Relaxed point defects in LaYSe3 (Pnma)

Each is one defect in a periodic cell, named by the atoms that it adds and removes. Nearby atoms may have rearranged, and its site needn't be the most stable one. Unless it was free, the lattice is the bulk crystal's, which may come from another functional.

Se in place of one La atom (La15Se49Y16, charge -1), loosely relaxed in r2SCAN+rVV10:
80
Lattice="0 10.2217 -6.9564 0 10.2217 6.9564 15.5546 0 0" pbc="T T T"
Y 1.871 10.152 -6.323
Se 7.297 10.877 -5.319
Se 9.347 7.716 -5.233
Se 14.964 10.785 -5.042
Se 12.269 12.245 -4.116
Y 9.922 10.166 -4.026
Se 3.366 10.903 -4.035
La 14.447 7.531 -3.855
Se 5.502 7.663 -3.902
La 0.978 12.792 -3.218
Se 10.102 12.85 -3.197
Y 5.833 5.036 -2.938
Se 12.235 5.609 -2.936
Y 5.981 10.252 -2.928
Y 5.926 15.294 -2.913
Se 12.173 16.148 -2.876
Se 12.172 9.131 -2.718
La 2.86 7.72 -2.552
Se 13.727 12.702 -1.957
Se 0.564 5.718 -1.86
Se 0.542 15.953 -1.861
Se 0.534 9.546 -1.832
Se 6.342 12.775 -1.811
Se 14.063 2.532 -1.722
Se 6.156 2.568 -1.709
Se 8.243 5.753 -1.698
Se 8.38 15.975 -1.665
Se 8.411 9.569 -1.634
La 10.656 17.906 -0.951
La 10.636 7.415 -0.869
Y 13.621 15.234 -0.664
Se 4.401 5.864 -0.637
Se 4.421 9.597 -0.614
Y 13.63 10.209 -0.571
Se 4.426 15.994 -0.606
Y 13.664 4.959 -0.46
Se 2.229 12.772 -0.487
La 8.844 2.663 -0.38
Se 2.275 2.55 -0.331
La 8.928 12.739 -0.301
La 6.632 7.715 0.335
La 6.678 17.893 0.34
Se 11.012 4.587 0.427
Se 13.297 7.621 0.442
Se 13.304 17.859 0.357
Se 11.163 0.873 0.572
Y 1.897 5.193 0.608
Y 1.865 10.19 0.576
Se 11.172 10.959 0.641
Se 11.131 14.642 0.56
Y 1.877 15.358 0.559
La 4.893 12.77 0.815
La 4.921 2.516 0.996
Se 7.23 4.5 1.61
Se 7.213 10.891 1.616
Se 7.212 14.692 1.574
Se 9.266 7.734 1.75
Se 1.584 17.847 1.729
Se 1.611 7.705 1.757
Se 14.979 10.893 1.842
Se 14.992 14.641 1.788
Se 15.065 4.551 1.893
La 12.657 12.831 2.635
Y 9.767 5.265 2.8
Se 3.39 10.946 2.846
Se 3.363 14.591 2.828
Y 9.661 15.424 2.842
Se 3.391 4.401 2.9
Y 9.68 10.196 2.917
Se 5.527 7.689 3.098
La 14.472 7.665 3.117
Se 9.941 12.811 3.823
La 1.145 12.767 3.878
Se 12.189 9.603 4.118
Y 5.874 10.306 4.069
La 2.88 7.647 4.425
Se 0.587 9.587 5.108
Se 8.34 9.61 5.346
Se 4.408 9.512 6.366
Y 13.696 10.297 6.438

Se in place of one La atom (La15Se49Y16, charge -3), loosely relaxed in r2SCAN+rVV10:
80
Lattice="0 10.2217 -6.9564 0 10.2217 6.9564 15.5546 0 0" pbc="T T T"
Y 1.928 10.125 -6.318
Se 12.236 11.641 -5.372
Se 7.269 10.917 -5.334
Se 9.35 7.748 -5.188
Se 15.209 10.681 -4.961
Y 9.974 10.321 -4.128
Se 3.411 10.909 -4.007
Se 5.5 7.687 -3.877
La 14.484 7.597 -3.818
La 0.945 12.728 -3.149
Se 9.948 12.829 -3.033
Y 5.83 5.074 -2.922
Se 12.235 5.675 -2.899
Y 6.007 10.284 -2.909
Y 5.888 15.299 -2.877
Se 12.199 16.142 -2.861
Se 12.194 9.264 -2.727
La 2.872 7.721 -2.501
Se 0.564 5.724 -1.815
Se 0.575 9.544 -1.789
Se 0.568 16.021 -1.826
Se 6.114 2.581 -1.739
Se 8.255 5.788 -1.701
Se 8.424 9.573 -1.651
Se 6.198 12.791 -1.743
Se 13.921 12.763 -1.744
Se 8.34 15.991 -1.629
La 10.664 7.509 -0.856
La 10.664 17.875 -0.938
Se 4.401 5.864 -0.602
Se 4.438 9.582 -0.583
Y 13.655 10.303 -0.594
Y 13.665 15.232 -0.642
Se 4.414 16.044 -0.581
La 8.754 2.857 -0.422
Y 13.65 4.955 -0.425
Se 2.29 12.77 -0.432
La 8.911 12.778 -0.397
Se 2.297 2.543 -0.338
Se 10.621 0.584 0.029
Se 11 4.617 0.439
Se 13.342 7.646 0.414
La 6.675 7.714 0.357
La 6.702 17.889 0.369
Se 13.274 17.899 0.428
Y 1.879 5.165 0.645
Y 1.885 10.191 0.608
Se 11.172 10.96 0.626
Se 11.146 14.67 0.57
Y 1.888 15.355 0.575
La 4.918 12.757 0.909
La 4.913 2.522 1.025
Se 7.184 4.561 1.628
Se 7.224 10.862 1.628
Se 7.2 14.725 1.612
Se 1.622 7.695 1.766
Se 9.296 7.669 1.802
Se 1.642 17.823 1.772
Se 15.058 4.498 1.91
Se 15.005 10.866 1.892
Se 15.006 14.701 1.857
La 12.672 12.832 2.593
Y 9.688 15.446 2.838
Se 3.372 4.383 2.928
Y 9.787 5.115 2.896
Y 9.722 10.168 2.884
Se 3.38 10.922 2.902
Se 3.364 14.587 2.866
Se 5.492 7.683 3.084
La 14.464 7.707 3.132
Se 9.939 12.82 3.797
La 1.114 12.761 3.899
Se 12.241 9.583 4.07
Y 5.898 10.281 4.068
La 2.866 7.699 4.448
Se 0.574 9.613 5.156
Se 14.022 12.76 5.221
Se 8.321 9.524 5.284
Se 4.466 9.521 6.378
Y 13.621 10.352 6.573

Se in place of one La atom (La15Se49Y16, charge -2, atomic moments summing to 0.7 μB), relaxed in r2SCAN+rVV10:
80
Lattice="0 10.2217 -6.9564 0 10.2217 6.9564 15.5546 0 0" pbc="T T T"
Y 1.931 10.129 -6.332
Se 7.232 10.892 -5.3
Se 1.585 7.623 -5.183
Se 9.375 7.765 -5.228
Se 15.11 10.654 -4.957
Se 3.369 10.942 -4.034
Se 5.47 7.667 -3.878
Y 9.746 10.271 -3.943
La 14.416 7.54 -3.829
La 0.94 12.723 -3.056
Se 10.115 12.801 -3.014
Y 5.867 5.068 -2.901
Se 12.195 5.682 -2.868
Y 5.885 10.262 -2.888
Y 5.876 15.261 -2.872
Se 12.192 16.154 -2.897
Se 12.162 9.34 -2.842
La 2.835 7.587 -2.502
Se 0.561 16.005 -1.867
Se 0.521 5.664 -1.809
Se 0.574 9.516 -1.828
Se 8.28 5.767 -1.667
Se 6.194 12.763 -1.714
Se 8.327 9.538 -1.604
Se 13.939 12.752 -1.594
Se 8.325 16.001 -1.624
La 10.686 17.888 -0.965
La 10.675 7.563 -0.857
Y 13.663 15.287 -0.661
Se 4.396 5.772 -0.566
Se 4.399 9.483 -0.59
Y 13.652 10.226 -0.63
Se 4.406 16.04 -0.584
Se 2.271 2.516 -0.393
La 8.79 2.666 -0.442
Y 13.561 4.77 -0.441
La 8.914 12.787 -0.41
Se 2.262 12.752 -0.348
Se 10.89 4.626 0.419
Se 13.358 7.553 0.372
La 6.662 7.651 0.386
La 6.693 17.891 0.383
Se 13.31 17.957 0.364
Se 11.123 14.707 0.542
Se 11.081 0.877 0.576
Y 1.839 5.106 0.629
Y 1.885 10.131 0.596
Se 11.132 10.874 0.577
Y 1.883 15.384 0.561
La 4.913 12.77 0.949
La 4.888 2.562 0.981
Se 12.888 2.385 1.438
Se 7.198 4.492 1.638
Se 7.21 10.86 1.632
Se 7.204 14.732 1.613
Se 1.549 7.634 1.753
Se 9.299 7.654 1.814
Se 14.993 14.741 1.829
Se 15.017 4.389 1.941
Se 14.982 10.789 1.854
La 12.675 12.806 2.392
Y 9.686 15.455 2.849
Se 3.343 4.386 2.934
Y 9.745 5.091 2.928
Y 9.693 10.174 2.89
Se 3.395 10.879 2.884
Se 3.368 14.634 2.873
Se 5.525 7.659 3.121
La 14.403 7.776 3.132
La 1.147 12.761 3.807
Se 10.008 12.816 3.784
Se 12.184 9.624 4.144
Y 5.915 10.264 4.079
La 2.86 7.674 4.409
Se 14.04 12.748 4.966
Se 0.576 9.611 5.135
Se 6.125 12.782 5.202
Se 8.378 9.646 5.379
Se 4.441 9.508 6.373
Y 13.697 10.461 6.493

Se in place of one Y atom (La16Se49Y15, charge +1), relaxed in r2SCAN+rVV10:
80
Lattice="0 10.2217 -6.9564 0 10.2217 6.9564 15.5546 0 0" pbc="T T T"
Se 1.803 10.21 -6.335
Se 11.191 10.965 -6.345
Se 7.232 10.851 -5.33
Se 15.116 10.715 -5.11
La 12.646 12.86 -4.376
Y 9.698 10.155 -4.08
Se 3.285 10.809 -4.11
La 14.448 7.631 -3.866
Se 5.55 7.652 -3.85
La 1.143 12.741 -3.088
Se 10.006 12.776 -3.114
Y 5.89 5.042 -2.883
Se 12.182 5.802 -2.899
Se 12.248 9.547 -2.914
Y 5.92 10.248 -2.891
Y 5.866 15.255 -2.898
Se 12.168 15.954 -2.909
La 2.881 7.665 -2.591
Se 0.562 15.997 -1.866
Se 0.594 5.716 -1.85
Se 0.568 9.541 -1.821
Se 6.197 12.754 -1.744
Se 14.022 12.763 -1.744
Se 8.344 5.745 -1.621
Se 8.355 9.579 -1.628
Se 8.323 15.95 -1.625
La 10.652 7.658 -0.935
La 10.638 17.826 -0.941
Y 13.669 5.04 -0.61
Se 4.374 5.767 -0.598
Se 4.387 9.51 -0.621
Y 13.683 10.273 -0.572
Y 13.67 15.262 -0.595
Se 4.404 16.031 -0.594
La 8.904 2.563 -0.375
La 8.884 12.768 -0.37
Se 2.159 2.45 -0.301
Se 2.219 12.767 -0.341
Se 13.312 17.883 0.345
La 6.64 7.646 0.375
Se 13.313 7.652 0.362
La 6.655 17.906 0.368
Se 11.142 4.443 0.584
Y 1.898 5.171 0.64
Y 1.899 10.131 0.618
Se 11.161 10.914 0.588
Se 11.148 14.639 0.58
Y 1.891 15.408 0.563
La 4.885 2.462 0.897
La 4.9 12.79 0.925
Se 7.176 4.456 1.599
Se 7.199 10.85 1.623
Se 7.205 14.694 1.611
Se 1.575 17.999 1.635
Se 9.316 7.667 1.72
Se 9.34 17.887 1.723
Se 1.565 7.648 1.826
Se 14.986 4.452 1.86
Se 15.004 10.821 1.931
Se 15.003 14.726 1.86
La 12.68 12.79 2.544
Se 3.383 4.327 2.885
Y 9.611 5.167 2.864
Y 9.666 10.157 2.884
Se 3.388 10.942 2.885
Se 3.354 14.687 2.879
Y 9.657 15.388 2.879
La 14.401 7.573 3.084
Se 5.494 7.662 3.122
La 1.121 12.788 3.841
Se 10.035 12.771 3.844
Se 12.178 9.468 4.073
Y 5.884 10.282 4.076
La 2.881 7.725 4.497
Se 0.662 9.75 5.194
Se 6.233 12.772 5.215
Se 13.991 12.771 5.207
Se 8.346 9.571 5.337
Y 13.64 10.273 6.339
Se 4.363 9.6 6.437

Se in place of one Y atom (La16Se49Y15, charge -1), relaxed in r2SCAN+rVV10:
80
Lattice="0 10.2217 -6.9564 0 10.2217 6.9564 15.5546 0 0" pbc="T T T"
Se 11.134 10.952 -6.347
Se 7.237 10.851 -5.312
Se 9.368 7.673 -5.213
Se 1.44 7.606 -5.145
Se 14.862 10.821 -5.013
La 12.698 12.808 -4.375
Y 9.666 10.174 -4.052
Se 3.417 10.737 -4.011
Se 5.568 7.674 -3.84
La 14.342 7.805 -3.788
La 1.16 12.535 -3.274
Se 10.01 12.793 -3.1
Y 5.853 5.06 -2.881
Se 12.179 5.816 -2.896
Y 5.9 10.305 -2.851
Y 5.863 15.266 -2.928
Se 12.164 16.008 -2.882
Se 12.116 9.563 -2.771
La 2.907 7.829 -2.539
Se 0.57 5.812 -1.901
Se 0.542 16.065 -1.873
Se 0.548 9.618 -1.799
Se 6.207 2.569 -1.716
Se 14.003 2.577 -1.707
Se 6.258 12.806 -1.72
Se 14.072 12.798 -1.737
Se 8.328 5.747 -1.617
Se 8.365 9.577 -1.588
Se 8.34 15.976 -1.625
La 10.637 7.629 -0.899
La 10.669 17.88 -0.931
Y 13.689 5.077 -0.593
Se 4.386 5.902 -0.634
Y 13.685 15.281 -0.59
Se 4.4 16.09 -0.631
Se 4.443 9.591 -0.499
Y 13.654 10.347 -0.526
Se 2.276 12.77 -0.453
La 8.916 12.814 -0.355
Se 2.153 2.5 -0.312
La 8.865 2.581 -0.337
Se 2.022 19.341 -0.079
Se 13.317 7.697 0.348
La 6.664 7.675 0.359
La 6.698 17.881 0.378
Se 13.317 17.902 0.385
Y 1.912 5.115 0.538
Y 1.894 15.374 0.496
Se 11.144 4.459 0.583
Se 11.171 10.984 0.647
Se 11.162 14.674 0.604
Y 1.887 10.2 0.651
La 4.763 2.35 0.928
La 4.905 12.75 0.908
Se 7.174 4.447 1.603
Se 7.265 10.899 1.63
Se 7.206 14.71 1.618
Se 1.549 7.652 1.691
Se 9.333 7.693 1.763
Se 15.012 14.669 1.834
Se 14.988 4.501 1.852
Se 15 10.855 1.951
La 12.7 12.84 2.601
Se 3.391 14.658 2.808
Se 3.368 4.35 2.864
Y 9.628 5.172 2.867
Y 9.713 10.186 2.924
Se 3.384 10.94 2.932
Y 9.648 15.395 2.895
La 14.43 7.61 3.083
Se 5.562 7.68 3.099
Se 10.039 12.801 3.894
La 1.165 12.898 3.932
Y 5.935 10.307 4.041
Se 12.203 9.521 4.116
La 2.88 7.698 4.344
Se 0.515 9.697 4.925
Se 8.359 9.585 5.347
Se 4.567 9.664 6.424
Y 13.682 10.316 6.465

Se in place of one Y atom (La16Se49Y15, charge -3), relaxed in r2SCAN+rVV10:
80
Lattice="0 10.2217 -6.9564 0 10.2217 6.9564 15.5546 0 0" pbc="T T T"
Se 11.201 10.921 -6.354
Se 7.278 10.851 -5.279
Se 1.578 7.677 -5.015
Se 14.805 10.849 -4.865
La 12.693 12.816 -4.408
Y 9.72 10.149 -4.068
Se 3.44 10.697 -3.97
Se 5.647 7.675 -3.774
La 14.477 7.683 -3.797
La 1.172 12.492 -3.22
Se 10.032 12.771 -3.075
Y 5.881 5.052 -2.859
Se 12.189 5.763 -2.89
Y 5.796 15.299 -2.948
Se 12.154 16.02 -2.879
Se 12.128 9.45 -2.807
Y 5.924 10.319 -2.823
La 2.95 7.792 -2.505
Se 0.545 16.048 -1.892
Se 0.591 5.772 -1.836
Se 0.585 9.597 -1.774
Se 14.047 12.819 -1.751
Se 13.981 2.535 -1.685
Se 6.256 2.563 -1.715
Se 6.268 12.835 -1.711
Se 8.356 5.731 -1.605
Se 8.397 9.577 -1.577
Se 8.308 16.009 -1.633
La 10.649 7.595 -0.895
La 10.675 17.916 -0.931
Y 13.707 5.034 -0.59
Se 4.427 5.876 -0.598
Y 13.646 10.338 -0.619
Y 13.696 15.307 -0.608
Se 4.373 16.121 -0.641
Se 4.47 9.613 -0.471
Se 2.142 2.499 -0.361
Se 2.254 12.829 -0.384
La 8.902 2.544 -0.312
La 8.911 12.786 -0.338
Se 1.078 19.366 -0.296
Se 13.343 7.683 0.303
La 6.669 7.686 0.388
La 6.657 17.946 0.377
Se 13.236 17.866 0.465
Se 11.14 4.468 0.592
Y 1.948 5.094 0.586
Se 11.185 10.969 0.636
Se 11.155 14.646 0.597
Y 1.889 15.509 0.567
Y 1.901 10.211 0.66
La 4.735 2.19 0.873
La 4.905 12.772 0.914
Se 7.183 4.428 1.623
Se 7.288 10.887 1.635
Se 7.214 14.692 1.63
Se 1.612 7.654 1.727
Se 14.976 11.026 1.74
Se 9.355 17.879 1.737
Se 9.343 7.675 1.776
Se 15.002 4.493 1.86
Se 14.991 14.756 1.859
La 12.703 12.847 2.6
Se 3.39 4.197 2.83
Se 3.424 14.687 2.83
Y 9.604 5.149 2.901
Y 9.75 10.175 2.921
Se 3.419 11 2.931
Y 9.657 15.387 2.888
La 14.427 7.589 3.025
Se 5.455 7.689 3.07
Se 10.042 12.79 3.894
La 1.146 12.952 3.899
Se 12.237 9.527 4.129
Y 5.955 10.279 4.082
Se 0.407 9.894 4.422
La 2.786 7.978 4.533
Se 8.404 9.598 5.343
Se 4.602 9.609 6.388
Y 13.978 10.184 6.474

Se in place of one Y atom (La16Se49Y15, charge -2, atomic moments summing to 0.6 μB), relaxed in r2SCAN+rVV10:
80
Lattice="0 10.2217 -6.9564 0 10.2217 6.9564 15.5546 0 0" pbc="T T T"
Se 11.2 10.953 -6.339
Se 7.28 10.855 -5.285
Se 1.489 7.657 -5.152
Se 9.371 7.666 -5.216
Se 14.766 10.853 -4.837
La 12.679 12.849 -4.351
Y 9.715 10.158 -4.063
Se 3.434 10.663 -4.014
Se 5.647 7.673 -3.8
La 14.412 7.702 -3.768
La 1.188 12.455 -3.239
Se 10.006 12.782 -3.078
Y 5.797 15.291 -2.952
Y 5.878 5.056 -2.868
Se 12.185 5.765 -2.89
Se 12.152 15.992 -2.871
Se 12.126 9.486 -2.776
Y 5.928 10.314 -2.83
La 2.942 7.804 -2.589
Se 0.595 5.781 -1.864
Se 0.583 9.58 -1.78
Se 0.541 16.164 -1.837
Se 13.999 2.55 -1.702
Se 6.252 2.566 -1.732
Se 6.251 12.828 -1.708
Se 14.096 12.824 -1.711
Se 8.349 5.733 -1.608
Se 8.39 9.574 -1.582
Se 8.307 16.002 -1.635
La 10.644 7.597 -0.896
La 10.677 17.906 -0.931
Se 4.369 16.132 -0.653
Y 13.703 5.038 -0.586
Se 4.398 5.895 -0.634
Y 13.66 10.344 -0.583
Y 13.693 15.31 -0.585
Se 4.461 9.59 -0.495
Se 2.135 2.483 -0.361
Se 2.264 12.779 -0.403
La 8.901 2.557 -0.326
La 8.908 12.798 -0.342
Se 1.239 19.569 -0.172
Se 13.352 7.685 0.289
La 6.666 7.675 0.377
La 6.68 17.936 0.367
Se 13.277 17.897 0.446
Y 1.903 15.419 0.512
Se 11.144 4.474 0.596
Y 1.949 5.098 0.577
Se 11.193 10.979 0.639
Se 11.158 14.665 0.598
Y 1.92 10.165 0.661
La 4.756 2.204 0.864
La 4.913 12.745 0.924
Se 7.17 4.432 1.61
Se 7.286 10.882 1.626
Se 7.208 14.693 1.621
Se 1.611 7.633 1.759
Se 9.339 7.68 1.77
Se 15.008 10.948 1.844
Se 15.007 4.491 1.865
Se 15.002 14.724 1.853
La 12.7 12.851 2.596
Se 3.387 4.187 2.823
Se 3.409 14.702 2.811
Y 9.59 5.158 2.89
Y 9.755 10.172 2.921
Y 9.647 15.392 2.887
La 14.408 7.534 3.022
Se 3.403 10.973 2.951
Se 5.462 7.687 3.066
Se 10.042 12.794 3.884
La 1.155 12.95 3.89
Se 12.229 9.512 4.133
Y 5.981 10.278 4.078
La 2.834 7.984 4.527
Se 0.348 9.786 4.52
Se 8.416 9.601 5.347
Se 4.632 9.614 6.383
Y 13.894 10.255 6.504

La in place of one Se atom (La17Se47Y16, charge +1), relaxed in r2SCAN+rVV10:
80
Lattice="0 10.2217 -6.9564 0 10.2217 6.9564 15.5546 0 0" pbc="T T T"
Y 1.872 10.104 -6.433
Se 11.118 10.871 -6.437
Se 7.216 10.896 -5.363
Se 1.566 7.667 -5.151
Se 9.313 7.671 -5.206
Se 14.894 10.699 -5.198
La 12.627 12.773 -4.581
Y 9.695 10.178 -4.091
Se 3.368 10.942 -4.117
La 14.392 7.69 -3.893
Se 5.472 7.705 -3.833
La 0.729 12.779 -3.625
Se 10.049 12.781 -3.119
Y 5.964 10.286 -2.966
Y 5.979 15.272 -2.959
Se 12.153 5.847 -2.932
Se 12.183 9.534 -2.888
Se 12.191 16.028 -2.883
Y 5.888 5.13 -2.78
La 2.842 7.832 -2.475
Se 0.533 5.938 -1.85
Se 13.857 12.776 -1.894
Se 0.729 9.991 -1.756
Se 14.016 2.555 -1.674
La 3.313 12.787 -1.671
Se 6.252 12.777 -1.656
Se 0.746 15.533 -1.744
Se 8.333 5.842 -1.578
Se 8.35 9.651 -1.616
Se 8.362 15.906 -1.61
La 10.652 7.712 -0.911
La 10.663 17.848 -0.9
Y 13.637 5.115 -0.685
Se 4.331 9.882 -0.583
Y 13.672 10.367 -0.587
Y 13.684 15.186 -0.584
Se 4.338 15.67 -0.573
Se 4.392 5.992 -0.515
Se 4.387 19.536 -0.521
La 8.881 2.559 -0.364
Se 2.172 2.555 -0.288
La 8.922 12.779 -0.347
Se 13.337 7.736 0.313
Se 13.353 17.817 0.315
La 6.667 7.824 0.404
La 6.666 17.725 0.408
Se 11.12 4.463 0.522
Y 1.86 5.228 0.528
Se 11.146 10.927 0.624
Se 11.149 14.637 0.622
Y 1.866 10.229 0.847
La 4.905 2.572 0.888
Y 1.875 15.33 0.863
La 4.963 12.771 1.255
Se 7.222 4.455 1.593
Se 9.317 7.668 1.745
Se 7.205 10.791 1.699
Se 7.205 14.757 1.696
Se 14.893 4.632 1.761
Se 1.565 7.669 1.794
Se 14.935 10.894 1.924
Se 14.942 14.653 1.926
La 12.629 12.78 2.638
Se 3.367 4.411 2.846
Y 9.708 5.166 2.866
Y 9.639 10.149 2.928
Y 9.643 15.407 2.921
Se 5.475 7.626 3.122
La 14.388 7.656 3.052
Se 3.366 10.878 3.109
Se 3.37 14.662 3.117
La 1.109 12.769 3.845
Se 9.964 12.778 3.866
Se 12.154 9.49 4.023
Y 5.881 10.198 4.179
La 2.843 7.48 4.466
Se 0.54 9.394 5.102
Se 6.204 12.775 5.198
Se 8.33 9.483 5.378
Y 13.64 10.216 6.27

La in place of one Se atom (La17Se47Y16, charge +3, atomic moments summing to 1 μB), relaxed in r2SCAN+rVV10:
80
Lattice="0 10.2217 -6.9564 0 10.2217 6.9564 15.5546 0 0" pbc="T T T"
Y 1.874 10.075 -6.453
Se 11.114 10.851 -6.456
Se 7.206 10.874 -5.376
Se 14.868 10.65 -5.178
Se 1.542 7.704 -5.102
La 12.558 12.777 -4.624
Y 9.693 10.153 -4.102
Se 3.399 10.935 -4.102
La 14.319 7.647 -3.951
Se 5.435 7.707 -3.833
La 0.774 12.775 -3.776
Se 9.999 12.778 -3.171
Y 5.991 10.278 -2.95
Se 12.151 5.821 -2.937
Se 12.183 9.539 -2.896
Y 5.996 15.274 -2.947
Se 12.186 16.019 -2.893
Y 5.89 5.156 -2.76
La 2.839 7.921 -2.446
Se 13.876 12.777 -2.016
Se 0.548 5.949 -1.857
Se 0.837 10.205 -1.701
Se 6.2 12.775 -1.661
Se 0.84 15.342 -1.696
Se 13.991 2.558 -1.63
Se 8.334 5.844 -1.585
Se 8.365 9.654 -1.608
La 3.226 12.778 -1.626
Se 8.371 15.896 -1.605
La 10.665 7.727 -0.911
La 10.669 17.832 -0.906
Y 13.633 5.132 -0.69
Y 13.691 10.423 -0.616
Y 13.694 15.128 -0.615
Se 4.369 6.005 -0.529
Se 4.349 9.875 -0.533
Se 4.353 15.671 -0.529
Se 4.365 19.533 -0.532
La 8.874 2.559 -0.382
La 8.95 12.779 -0.379
Se 2.088 2.556 -0.16
Se 13.403 7.778 0.236
Se 13.413 17.777 0.23
La 6.668 7.821 0.42
La 6.669 17.731 0.418
Se 11.113 4.485 0.502
Y 1.87 5.258 0.506
Se 11.165 10.932 0.615
Se 11.166 14.63 0.614
La 4.924 2.564 0.888
Y 1.883 10.139 0.916
Y 1.886 15.42 0.921
La 5.035 12.774 1.315
Se 7.208 4.47 1.581
Se 9.321 7.677 1.736
Se 7.206 10.785 1.697
Se 7.205 14.767 1.698
Se 9.319 17.88 1.738
Se 14.872 4.68 1.778
Se 1.541 7.632 1.85
Se 14.96 10.925 1.929
Se 14.968 14.624 1.928
La 12.616 12.781 2.657
Se 3.396 4.408 2.86
Y 9.698 5.184 2.855
Y 9.644 10.148 2.923
Y 9.646 15.406 2.92
La 14.319 7.688 3.007
Se 5.439 7.623 3.128
Se 3.362 10.95 3.1
Se 3.361 14.599 3.103
Se 9.938 12.777 3.847
La 1.084 12.772 3.948
Se 12.151 9.514 4.021
Y 5.887 10.176 4.198
La 2.839 7.399 4.503
Se 0.556 9.392 5.094
Se 6.17 12.776 5.173
Se 8.331 9.482 5.37
Y 13.637 10.203 6.264

La in place of one Se atom (La17Se47Y16, charge +5), loosely relaxed in r2SCAN+rVV10:
80
Lattice="0 10.2217 -6.9564 0 10.2217 6.9564 15.5546 0 0" pbc="T T T"
Y 1.949 10.105 -6.507
Se 11.159 10.866 -6.438
Se 7.223 10.839 -5.395
Se 14.946 10.772 -5.131
Se 1.425 7.919 -4.969
La 12.625 12.779 -4.591
Y 9.662 10.157 -4.122
Se 3.436 10.885 -4.14
Se 5.459 7.666 -3.897
La 14.271 7.738 -3.848
La 1.153 12.775 -3.834
Se 10.059 12.776 -3.189
Se 12.212 5.768 -2.95
Y 5.906 5.081 -2.873
Se 12.164 9.561 -2.858
Y 5.976 10.285 -2.947
Y 5.979 15.261 -2.944
Se 12.158 15.985 -2.863
La 2.933 7.919 -2.475
Se 0.574 5.939 -1.897
Se 6.234 12.772 -1.776
Se 14.01 12.778 -1.844
Se 14.056 2.564 -1.675
Se 8.331 5.757 -1.632
Se 8.38 9.605 -1.636
Se 0.811 10.105 -1.609
Se 0.804 15.463 -1.608
Se 8.385 15.944 -1.633
La 10.626 7.624 -0.939
La 10.634 17.929 -0.934
Y 13.683 5.092 -0.654
Se 4.39 5.947 -0.646
Y 13.553 10.254 -0.567
Y 13.549 15.296 -0.57
Se 4.44 15.8 -0.551
Se 4.442 9.743 -0.547
La 8.958 12.782 -0.453
La 8.883 2.554 -0.392
La 0.748 12.778 -0.228
Se 2.131 2.557 -0.147
Se 13.358 7.694 0.343
Se 13.386 17.866 0.307
Y 1.946 5.23 0.448
La 6.707 7.742 0.372
La 6.706 17.805 0.368
Se 11.158 4.466 0.519
Se 11.181 10.964 0.619
Se 11.177 14.607 0.623
La 4.976 2.558 0.941
Y 2.086 9.69 0.923
La 5.092 12.772 0.931
Y 2.089 15.866 0.924
Se 7.222 4.495 1.56
Se 7.238 10.856 1.617
Se 7.232 14.697 1.618
Se 9.362 7.683 1.724
Se 9.36 17.873 1.724
Se 14.95 4.553 1.823
Se 15.144 10.958 1.824
Se 15.147 14.601 1.825
Se 1.418 7.416 1.985
La 12.648 12.783 2.663
Se 3.433 4.454 2.82
Y 9.659 5.175 2.833
Y 9.661 10.171 2.885
Se 3.378 11.047 2.863
Se 3.37 14.496 2.866
Y 9.653 15.384 2.887
La 14.276 7.579 3.135
Se 5.47 7.661 3.069
Se 10.004 12.777 3.854
Se 12.218 9.563 4.005
La 1.15 12.767 3.988
Y 5.912 10.25 4.086
La 2.934 7.411 4.476
Se 0.585 9.429 5.052
Se 6.16 12.776 5.203
Se 8.336 9.565 5.322
Se 4.389 9.378 6.311
Y 13.684 10.258 6.297

La in place of one Se atom (La17Se47Y16, charge +2, atomic moments summing to 0.5 μB), relaxed in r2SCAN+rVV10:
80
Lattice="0 10.2217 -6.9564 0 10.2217 6.9564 15.5546 0 0" pbc="T T T"
Y 1.871 10.107 -6.443
Se 11.115 10.863 -6.442
Se 7.213 10.886 -5.369
Se 9.317 7.667 -5.207
Se 14.887 10.698 -5.187
Se 1.554 7.708 -5.121
La 12.594 12.773 -4.591
Y 9.689 10.171 -4.094
Se 3.372 10.945 -4.104
La 14.36 7.692 -3.895
Se 5.445 7.701 -3.843
La 0.753 12.776 -3.665
Se 10.033 12.78 -3.134
Y 5.974 10.279 -2.966
Y 5.986 15.279 -2.959
Se 12.161 5.839 -2.937
Se 12.182 9.543 -2.886
Se 12.189 16.018 -2.88
Y 5.888 5.133 -2.783
La 2.844 7.86 -2.454
Se 0.54 5.929 -1.855
Se 13.876 12.775 -1.931
Se 13.995 2.556 -1.656
Se 0.757 10.04 -1.74
La 3.306 12.791 -1.654
Se 6.244 12.777 -1.668
Se 0.771 15.485 -1.728
Se 8.328 5.839 -1.585
Se 8.351 9.647 -1.613
Se 8.361 15.909 -1.608
La 10.655 7.714 -0.912
La 10.662 17.845 -0.899
Y 13.631 5.122 -0.681
Se 4.333 9.879 -0.565
Y 13.673 10.384 -0.592
Y 13.683 15.166 -0.59
Se 4.34 15.672 -0.556
Se 4.382 5.983 -0.528
Se 4.38 19.549 -0.529
La 8.877 2.56 -0.376
La 8.933 12.778 -0.358
Se 2.144 2.557 -0.24
Se 13.361 7.749 0.297
Se 13.378 17.804 0.297
La 6.676 7.811 0.407
La 6.675 17.737 0.408
Se 11.116 4.468 0.517
Y 1.862 5.228 0.517
Se 11.155 10.926 0.623
Se 11.158 14.634 0.622
La 4.922 2.571 0.888
Y 1.865 10.132 0.869
Y 1.873 15.428 0.885
La 5.017 12.774 1.254
Se 7.218 4.462 1.587
Se 9.321 7.67 1.741
Se 7.21 10.788 1.692
Se 7.211 14.761 1.69
Se 14.886 4.633 1.768
Se 1.554 7.63 1.83
Se 14.967 10.918 1.918
Se 14.975 14.625 1.919
La 12.623 12.778 2.64
Se 3.372 4.409 2.854
Y 9.7 5.172 2.866
Y 9.642 10.146 2.928
Y 9.648 15.408 2.922
Se 5.444 7.629 3.11
La 14.358 7.653 3.052
Se 3.354 10.927 3.069
Se 3.353 14.614 3.076
La 1.087 12.767 3.915
Se 9.958 12.777 3.854
Se 12.161 9.497 4.022
Y 5.881 10.194 4.176
La 2.843 7.456 4.495
Se 0.547 9.407 5.098
Se 6.19 12.775 5.183
Se 8.325 9.487 5.371
Y 13.636 10.212 6.274
